Relaxed structures: P63mc CdS(0001)A on P-3m1 MgI2(0001)

4 cells of CdS(0001)A on 4 of MgI2(0001), with [1-210] along [11-20]; the film is strained by +0.1% and +0.1% in the plane and −0.1% along its normal. The learned potential PET-MAD placed the film on the substrate, for up to three pairs of terminations. DFT then relaxed up to 6 Å on each side of the interface, with the rest of the substrate held and the rest of the film rigid, and the same atoms of each slab alone.

The interface (28 Cd, 24 I, 12 Mg and 28 S atoms), relaxed in r2SCAN+rVV10:
92
Lattice="8.3107 0 0 -4.1553 7.1972 0 0 0 56" pbc="T T F"
I 2.075 1.196 7.175
I 6.23 1.196 7.175
I -0.003 4.794 7.175
I 4.152 4.794 7.175
Mg 2.073 3.593 8.829
Mg 6.228 3.593 8.829
Mg -0.005 7.192 8.829
Mg 4.15 7.192 8.829
I -0.005 2.395 10.49
I 4.151 2.395 10.49
I -2.082 5.993 10.49
I 2.073 5.993 10.49
I 2.078 1.2 14.01
I 6.233 1.2 14.01
I 0 4.798 14.01
I 4.155 4.798 14.01
Mg 0 0 15.676
Mg 4.155 0 15.676
Mg -2.078 3.599 15.676
Mg 2.078 3.599 15.676
I 0 2.399 17.341
I 4.155 2.399 17.341
I -2.078 5.998 17.341
I 2.078 5.998 17.341
I 6.235 1.189 20.829
I 0.001 4.787 20.83
I 4.158 4.787 20.829
I 2.08 1.189 20.879
Mg 2.078 3.629 22.519
Mg 6.233 3.588 22.477
Mg 0.036 7.167 22.519
Mg 4.12 7.167 22.519
I -0.01 2.394 24.155
I 4.162 2.394 24.155
I -2.079 5.978 24.154
I 2.077 5.988 24.201
Cd 0.121 2.297 27.508
Cd 4.017 2.294 27.507
Cd -2.082 6.122 27.505
S 2.069 3.78 27.609
S 0.183 7.061 27.604
S 3.968 7.066 27.606
S 6.226 3.571 27.669
Cd 2.076 3.618 30.136
Cd 0.049 7.132 30.131
Cd 4.105 7.133 30.133
Cd 6.231 3.564 30.25
S 0.017 2.351 30.997
S 4.131 2.351 30.997
S -2.08 5.989 30.996
S 2.075 5.962 31.059
Cd -0.008 2.366 33.547
Cd 4.147 2.366 33.547
Cd -2.086 5.965 33.547
Cd 2.069 5.965 33.547
S 2.069 3.566 34.386
S 6.225 3.566 34.386
S -0.008 7.164 34.386
S 4.147 7.164 34.386
Cd 2.069 3.566 36.924
Cd 6.225 3.566 36.924
Cd -0.008 7.164 36.924
Cd 4.147 7.164 36.924
S -0.008 2.366 37.763
S 4.147 2.366 37.763
S -2.086 5.965 37.763
S 2.069 5.965 37.763
Cd -0.008 2.366 40.301
Cd 4.147 2.366 40.301
Cd -2.086 5.965 40.301
Cd 2.069 5.965 40.301
S 2.069 3.566 41.14
S 6.225 3.566 41.14
S -0.008 7.164 41.14
S 4.147 7.164 41.14
Cd 2.069 3.566 43.678
Cd 6.225 3.566 43.678
Cd -0.008 7.164 43.678
Cd 4.147 7.164 43.678
S 4.147 2.357 44.429
S -2.08 5.971 44.436
S 2.064 5.968 44.434
S -0.008 2.364 44.642
Cd 4.162 2.152 46.931
Cd -1.916 6.069 46.94
Cd 1.9 6.058 46.939
Cd -0.005 2.352 47.251
S 2.159 3.602 47.85
S 6.145 3.613 47.871
S 4.143 7.059 47.886
S -0.002 7.155 48.052
Cd 4.145 4.749 48.83

The strained slab of P63mc CdS(0001)A alone (28 Cd and 28 S atoms), relaxed in r2SCAN+rVV10:
56
Lattice="8.3107 0 0 -4.1553 7.1972 0 0 0 34.56" pbc="T T F"
Cd 0.146 2.287 6.647
Cd 4.02 2.292 6.649
Cd -2.087 6.124 6.643
S 6.236 3.565 6.749
S 2.079 3.781 6.701
S 0.173 7.061 6.692
S 3.967 7.062 6.692
Cd 2.076 3.619 9.221
Cd 0.047 7.129 9.212
Cd 4.099 7.129 9.213
Cd 6.232 3.562 9.33
S 0.017 2.349 10.088
S 4.135 2.349 10.087
S -2.083 5.985 10.087
S 2.073 5.961 10.148
Cd -0.01 2.356 12.634
Cd 4.145 2.356 12.634
Cd -2.088 5.955 12.634
Cd 2.067 5.955 12.634
S 2.067 3.556 13.473
S 6.223 3.556 13.473
S -0.01 7.154 13.473
S 4.145 7.154 13.473
Cd 2.067 3.556 16.011
Cd 6.223 3.556 16.011
Cd -0.01 7.154 16.011
Cd 4.145 7.154 16.011
S -0.01 2.356 16.85
S 4.145 2.356 16.85
S -2.088 5.955 16.85
S 2.067 5.955 16.85
Cd -0.01 2.356 19.388
Cd 4.145 2.356 19.388
Cd -2.088 5.955 19.388
Cd 2.067 5.955 19.388
S 2.067 3.556 20.227
S 6.223 3.556 20.227
S -0.01 7.154 20.227
S 4.145 7.154 20.227
Cd 2.067 3.556 22.765
Cd 6.223 3.556 22.765
Cd -0.01 7.154 22.765
Cd 4.145 7.154 22.765
S 4.146 2.348 23.516
S -2.082 5.961 23.522
S 2.062 5.959 23.52
S -0.01 2.354 23.729
Cd 4.16 2.143 26.017
Cd 1.899 6.048 26.026
Cd -1.918 6.059 26.027
Cd -0.007 2.342 26.338
S 2.157 3.592 26.936
S 6.143 3.603 26.958
S 4.141 7.049 26.973
S -0.004 7.146 27.139
Cd 4.143 4.739 27.917

The interface (28 Cd, 24 I, 12 Mg and 28 S atoms), relaxed in r2SCAN+rVV10:
92
Lattice="8.3107 0 0 -4.1553 7.1972 0 0 0 56" pbc="T T F"
I 2.075 1.196 6.756
I 6.23 1.196 6.756
I -0.003 4.794 6.756
I 4.152 4.794 6.756
Mg 2.073 3.593 8.41
Mg 6.228 3.593 8.41
Mg -0.005 7.192 8.41
Mg 4.15 7.192 8.41
I -0.005 2.395 10.071
I 4.151 2.395 10.071
I -2.082 5.993 10.071
I 2.073 5.993 10.071
I 2.078 1.2 13.591
I 6.233 1.2 13.591
I 0 4.798 13.591
I 4.155 4.798 13.591
Mg 0 0 15.257
Mg 4.155 0 15.257
Mg -2.078 3.599 15.257
Mg 2.078 3.599 15.257
I 0 2.399 16.922
I 4.155 2.399 16.922
I -2.078 5.998 16.922
I 2.078 5.998 16.922
I 6.23 1.179 20.423
I 0.02 4.815 20.423
I 4.132 4.815 20.423
I 2.075 1.204 20.45
Mg 6.229 3.604 22.045
Mg 4.153 0.004 22.111
Mg 8.304 0.006 22.111
Mg 2.075 3.606 22.111
I -0.043 2.429 23.737
I 4.187 2.426 23.739
I -2.084 5.962 23.739
I 2.072 6.004 23.82
S 2.064 1.21 26.46
Cd 0.181 2.297 27.874
Cd 3.945 2.298 27.877
Cd -2.094 6.232 27.875
S 6.22 3.607 28.456
Cd 2.058 6.012 28.834
S 8.298 0.011 29.046
S 2.064 3.608 29.046
S 4.133 0.014 29.052
Cd 6.218 3.605 31.164
Cd 0.006 0.019 31.552
Cd 4.118 0.019 31.557
Cd 2.062 3.58 31.551
S -0.018 2.407 32.29
S 4.138 2.407 32.29
S -2.095 6.005 32.29
S 2.06 6.005 32.29
Cd -0.018 2.407 34.828
Cd 4.138 2.407 34.828
Cd -2.095 6.005 34.828
Cd 2.06 6.005 34.828
S 4.138 0.007 35.667
S 8.293 0.007 35.667
S 2.06 3.606 35.667
S 6.215 3.606 35.667
Cd 4.138 0.007 38.205
Cd 8.293 0.007 38.205
Cd 2.06 3.606 38.205
Cd 6.215 3.606 38.205
S -0.018 2.407 39.044
S 4.138 2.407 39.044
S -2.095 6.005 39.044
S 2.06 6.005 39.044
Cd -0.018 2.407 41.582
Cd 4.138 2.407 41.582
Cd -2.095 6.005 41.582
Cd 2.06 6.005 41.582
S 4.138 0.007 42.421
S 8.293 0.007 42.421
S 2.06 3.606 42.421
S 6.215 3.606 42.421
Cd 2.052 3.599 44.962
Cd 6.208 3.612 44.962
Cd -0.035 7.195 44.962
Cd 4.139 7.193 44.961
S -2.103 6 45.74
S -0.02 2.403 45.792
S 4.126 2.405 45.794
S 2.052 5.994 45.791
Cd -0.42 2.168 48.283
Cd 4.516 2.17 48.284
Cd -2.103 5.996 48.304
Cd 2.053 6.445 48.28
S -2.107 3.651 49.256
S -4.135 7.164 49.261
S -0.07 7.165 49.258

The strained slab of P63mc CdS(0001)A alone (28 Cd and 28 S atoms), relaxed in r2SCAN+rVV10:
56
Lattice="8.3107 0 0 -4.1553 7.1972 0 0 0 36" pbc="T T F"
S 2.059 1.213 6.557
Cd 0.196 2.288 8.028
Cd 3.922 2.289 8.03
Cd -2.099 6.257 8.029
S 6.217 3.609 8.62
Cd 2.053 6.014 9.051
S 4.123 0.019 9.22
S 8.298 0.015 9.213
S 2.06 3.605 9.212
Cd 6.213 3.605 11.313
Cd 0.005 0.021 11.721
Cd 4.108 0.021 11.727
Cd 2.056 3.575 11.72
S -0.023 2.407 12.454
S 4.132 2.407 12.454
S -2.101 6.005 12.454
S 2.054 6.005 12.454
Cd -0.023 2.407 14.992
Cd 4.132 2.407 14.992
Cd -2.101 6.005 14.992
Cd 2.054 6.005 14.992
S 4.132 0.008 15.831
S 8.287 0.008 15.831
S 2.055 3.606 15.831
S 6.21 3.606 15.831
Cd 4.132 0.008 18.369
Cd 8.287 0.008 18.369
Cd 2.055 3.606 18.369
Cd 6.21 3.606 18.369
S -0.023 2.407 19.207
S 4.132 2.407 19.207
S -2.101 6.005 19.207
S 2.054 6.005 19.207
Cd -0.023 2.407 21.745
Cd 4.132 2.407 21.745
Cd -2.101 6.005 21.745
Cd 2.054 6.005 21.745
S 4.132 0.008 22.584
S 8.287 0.008 22.584
S 2.055 3.606 22.584
S 6.21 3.606 22.584
Cd 2.047 3.6 25.126
Cd 6.203 3.612 25.126
Cd -0.041 7.195 25.125
Cd 4.134 7.193 25.125
S -2.109 6 25.903
S -0.025 2.404 25.956
S 4.12 2.405 25.958
S 2.047 5.994 25.955
Cd -0.426 2.169 28.447
Cd 4.51 2.17 28.448
Cd 2.047 6.445 28.443
Cd -2.109 5.996 28.468
S 6.198 3.652 29.419
S -0.076 7.165 29.422
S 4.17 7.164 29.425
